Relaxed structures from a DFT study of C on O's site next to C on Si's site in SiO2 (P3221)

They can include metastable forms, forms that only their symmetry keeps from distorting, and reference structures, such as a clean host or a free molecule. Many lattices were held, and may come from another functional. Learned potentials proposed many of the starting structures, and made any amorphous part.

A supercell with the defect (2 C, 47 O and 23 Si atoms, charge +2), relaxed in HSE06:
72
Lattice="0 -8.5203 -5.416 0 8.5203 -5.416 9.8384 0 -5.416" pbc="T T T"
O 8.123 0.583 -13.731
O 8.591 3.196 -13.383
O 6.326 -1.242 -13.193
Si 9.7 -4.232 -12.7
Si 9.621 4.276 -12.696
Si 7.216 -0.072 -12.544
O 8.756 -3.151 -11.964
O 8.753 5.446 -12
O 6.251 1.061 -11.948
O 5.763 3.611 -11.562
O 3.282 -0.667 -11.531
O 8.209 -0.623 -11.418
Si 3.802 -2.007 -10.82
Si 8.742 -2.015 -10.817
Si 6.135 2.223 -10.837
Si 8.691 6.527 -10.801
O 9.451 -6.589 -10.158
O 5.257 -1.721 -10.196
O 7.555 2.394 -10.094
C 6.515 -6.425 -9.886
O 2.281 2.308 -9.878
O 4.949 1.832 -9.825
O 2.768 -2.49 -9.689
O 7.731 -2.479 -9.636
O 7.714 5.987 -9.639
O 5.474 -6.625 -9.238
Si 1.308 -2.23 -9.057
Si 8.358 -6.521 -9.003
Si 6.263 -2.2 -9.04
Si 3.574 1.925 -9.01
Si 8.704 2.024 -9.033
Si 6.263 6.233 -8.999
O 0.719 -3.616 -8.495
O 5.742 -3.576 -8.39
O 5.716 4.813 -8.426
O 3.345 0.525 -8.262
O 8.339 0.61 -8.32
O 3.807 -5.251 -7.916
O 6.31 -1.036 -7.9
O 3.741 3.089 -7.881
O 8.723 3.137 -7.865
O 1.4 -1.181 -7.837
Si 4.697 4.23 -7.357
Si 7.353 -0.026 -7.259
Si 4.818 -4.183 -7.22
Si 2.328 -0.064 -7.153
O 6.395 1.369 -6.791
O 1.318 -7.456 -6.556
O 1.382 1.114 -6.593
O 3.907 -3.069 -6.534
O 3.943 5.305 -6.482
O 0.89 -4.873 -6.216
O 5.721 3.406 -6.189
O 0.74 3.595 -6.171
O 8.055 -0.595 -5.954
C 6.23 2.287 -5.959
O 3.211 -0.627 -5.925
Si 1.046 -6.29 -5.479
Si 1.313 2.265 -5.479
Si 3.791 -2.005 -5.333
O 2.836 2.468 -4.852
O 0.382 -1.779 -4.822
O 0.31 6.849 -4.789
O 5.248 -1.717 -4.699
O 0.324 1.855 -4.274
O 2.82 -2.589 -4.184
Si 1.333 -2.296 -3.63
Si 3.657 2.09 -3.537
O 0.721 -3.653 -3.023
O 3.258 0.694 -2.916
O 1.405 -1.157 -2.49
Si 2.298 -0.027 -1.795

A supercell with the defect (2 C, 47 O and 23 Si atoms, charge +2), relaxed in PBEsol:
72
Lattice="0 -8.5203 -5.416 0 8.5203 -5.416 9.8384 0 -5.416" pbc="T T T"
O 8.121 0.546 -13.758
O 8.553 3.178 -13.35
O 6.301 -1.263 -13.163
Si 9.699 -4.225 -12.703
Si 9.601 4.278 -12.699
Si 7.205 -0.071 -12.54
O 8.742 -3.122 -11.99
O 6.235 1.091 -11.974
O 8.735 5.48 -12.027
O 3.277 -0.617 -11.492
O 5.753 3.656 -11.531
O 8.208 -0.586 -11.388
Si 3.817 -1.983 -10.818
Si 8.759 -1.999 -10.814
Si 6.148 2.246 -10.835
Si 8.708 6.546 -10.798
O 9.439 -6.573 -10.17
O 5.299 -1.703 -10.225
O 7.594 2.422 -10.122
C 6.511 -6.43 -9.882
O 2.294 2.287 -9.892
O 4.987 1.823 -9.791
O 2.809 -2.497 -9.658
O 7.771 -2.484 -9.606
O 7.754 5.985 -9.61
O 5.467 -6.64 -9.213
Si 1.323 -2.239 -9.058
Si 8.336 -6.527 -9.009
Si 6.277 -2.211 -9.039
Si 3.583 1.903 -9.004
Si 8.717 2.015 -9.03
Si 6.277 6.223 -8.997
O 0.712 -3.646 -8.536
O 5.736 -3.613 -8.429
O 5.725 4.779 -8.45
O 3.361 0.482 -8.266
O 8.322 0.581 -8.348
O 3.786 -5.278 -7.888
O 6.284 -1.065 -7.862
O 3.711 3.073 -7.858
O 1.38 -1.209 -7.804
O 8.716 3.113 -7.83
Si 4.682 4.234 -7.365
Si 7.339 -0.03 -7.25
Si 4.804 -4.178 -7.227
Si 2.319 -0.07 -7.143
O 6.377 1.384 -6.81
O 1.281 -7.436 -6.6
O 3.882 -3.032 -6.578
O 1.361 1.138 -6.629
O 3.921 5.34 -6.514
O 0.911 -4.828 -6.2
O 5.702 3.426 -6.163
O 0.725 3.628 -6.144
O 3.194 -0.597 -5.877
O 8.056 -0.557 -5.921
C 6.219 2.294 -5.95
Si 1.043 -6.276 -5.49
Si 1.317 2.276 -5.482
Si 3.799 -1.998 -5.331
O 2.859 2.484 -4.879
O 0.422 -1.764 -4.844
O 0.352 6.87 -4.815
O 5.28 -1.714 -4.723
O 2.855 -2.62 -4.16
O 0.358 1.835 -4.249
Si 1.345 -2.321 -3.63
Si 3.657 2.073 -3.545
O 0.707 -3.698 -3.062
O 3.245 0.654 -2.95
O 1.393 -1.203 -2.452
Si 2.282 -0.03 -1.794

A supercell with the defect (2 C, 47 O and 23 Si atoms, charge +2), relaxed in RPBE:
72
Lattice="0 -8.5203 -5.416 0 8.5203 -5.416 9.8384 0 -5.416" pbc="T T T"
O 8.17 0.524 -13.746
O 8.548 3.171 -13.327
O 6.283 -1.242 -13.173
Si 9.684 -4.227 -12.701
Si 9.601 4.28 -12.683
Si 7.211 -0.067 -12.538
O 8.705 -3.136 -11.987
O 6.248 1.116 -11.987
O 8.723 5.497 -12.042
O 3.273 -0.605 -11.476
O 5.721 3.678 -11.486
O 8.19 -0.59 -11.363
Si 3.804 -1.988 -10.814
Si 8.742 -2.013 -10.8
Si 6.176 2.26 -10.827
Si 8.702 6.567 -10.809
O 5.298 -1.72 -10.233
O 7.645 2.467 -10.156
O 9.507 -6.57 -10.133
O 2.387 2.33 -9.959
C 6.543 -6.436 -9.882
O 5.064 1.784 -9.741
O 2.801 -2.509 -9.645
O 7.763 -2.514 -9.583
O 7.754 5.993 -9.613
O 5.496 -6.663 -9.215
Si 1.304 -2.237 -9.061
Si 8.375 -6.54 -8.995
Si 6.259 -2.237 -9.03
Si 3.624 1.894 -9.011
Si 8.726 2.005 -9.034
Si 6.269 6.238 -9.01
O 0.677 -3.648 -8.555
O 5.717 4.788 -8.462
O 5.711 -3.646 -8.428
O 8.277 0.563 -8.387
O 3.338 0.464 -8.303
O 3.765 -5.319 -7.856
O 1.344 -1.209 -7.796
O 6.247 -1.087 -7.845
O 3.727 3.053 -7.842
O 8.714 3.082 -7.806
Si 4.682 4.241 -7.365
Si 7.304 -0.029 -7.262
Si 4.774 -4.19 -7.212
Si 2.297 -0.061 -7.157
O 6.33 1.395 -6.82
O 1.343 1.164 -6.656
O 1.288 -7.413 -6.625
O 3.842 -3.028 -6.592
O 3.886 5.339 -6.526
O 0.924 -4.796 -6.198
O 5.739 3.468 -6.147
O 0.723 3.654 -6.102
C 6.231 2.315 -5.951
O 3.183 -0.574 -5.885
O 8.046 -0.527 -5.927
Si 1.087 -6.252 -5.5
Si 1.321 2.28 -5.477
Si 3.788 -1.984 -5.343
O 2.877 2.485 -4.885
O 0.414 -1.776 -4.839
O 5.282 -1.693 -4.752
O 0.353 6.897 -4.831
O 2.861 -2.612 -4.153
O 0.381 1.803 -4.232
Si 1.343 -2.33 -3.621
Si 3.662 2.05 -3.544
O 0.726 -3.725 -3.054
O 3.259 0.613 -2.974
O 1.371 -1.212 -2.435
Si 2.28 -0.034 -1.797

A supercell with the defect (2 C, 47 O and 23 Si atoms, charge +2), relaxed in r2SCAN:
72
Lattice="0 -8.5203 -5.416 0 8.5203 -5.416 9.8384 0 -5.416" pbc="T T T"
O 8.115 0.562 -13.742
O 8.568 3.18 -13.349
O 6.305 -1.255 -13.178
Si 9.699 -4.229 -12.707
Si 9.607 4.278 -12.692
Si 7.198 -0.072 -12.541
O 8.754 -3.127 -11.99
O 6.235 1.081 -11.962
O 8.743 5.467 -12.01
O 3.273 -0.639 -11.509
O 5.757 3.64 -11.548
O 8.195 -0.604 -11.4
Si 3.82 -1.986 -10.818
Si 8.752 -2.005 -10.821
Si 6.141 2.241 -10.837
Si 8.706 6.542 -10.797
O 5.288 -1.7 -10.208
O 9.447 -6.572 -10.15
O 7.578 2.407 -10.114
C 6.513 -6.43 -9.881
O 2.291 2.3 -9.887
O 4.97 1.837 -9.803
O 2.802 -2.491 -9.671
O 7.756 -2.486 -9.625
O 7.738 5.997 -9.62
O 5.465 -6.644 -9.232
Si 1.326 -2.244 -9.059
Si 8.346 -6.525 -8.996
Si 6.277 -2.207 -9.039
Si 3.579 1.916 -9.003
Si 8.711 2.015 -9.035
Si 6.269 6.224 -8.999
O 0.722 -3.639 -8.52
O 5.734 -3.596 -8.419
O 5.719 4.792 -8.441
O 3.349 0.503 -8.266
O 8.327 0.593 -8.338
O 3.798 -5.272 -7.9
O 6.311 -1.062 -7.871
O 3.726 3.08 -7.862
O 8.721 3.121 -7.851
O 1.394 -1.204 -7.821
Si 4.693 4.231 -7.356
Si 7.351 -0.027 -7.25
Si 4.81 -4.18 -7.228
Si 2.32 -0.069 -7.149
O 6.384 1.376 -6.8
O 1.291 -7.444 -6.573
O 3.894 -3.048 -6.561
O 1.372 1.129 -6.616
O 3.945 5.332 -6.499
O 0.893 -4.849 -6.206
O 5.719 3.417 -6.175
O 0.736 3.617 -6.156
C 6.227 2.29 -5.952
O 3.197 -0.614 -5.9
O 8.068 -0.568 -5.934
Si 1.043 -6.279 -5.48
Si 1.319 2.272 -5.484
Si 3.793 -2.004 -5.333
O 2.85 2.474 -4.867
O 0.402 -1.771 -4.836
O 0.341 6.851 -4.804
O 5.265 -1.723 -4.715
O 0.343 1.845 -4.266
O 2.836 -2.605 -4.173
Si 1.336 -2.311 -3.631
Si 3.658 2.077 -3.542
O 0.702 -3.676 -3.046
O 3.237 0.674 -2.934
O 1.394 -1.186 -2.468
Si 2.28 -0.029 -1.792
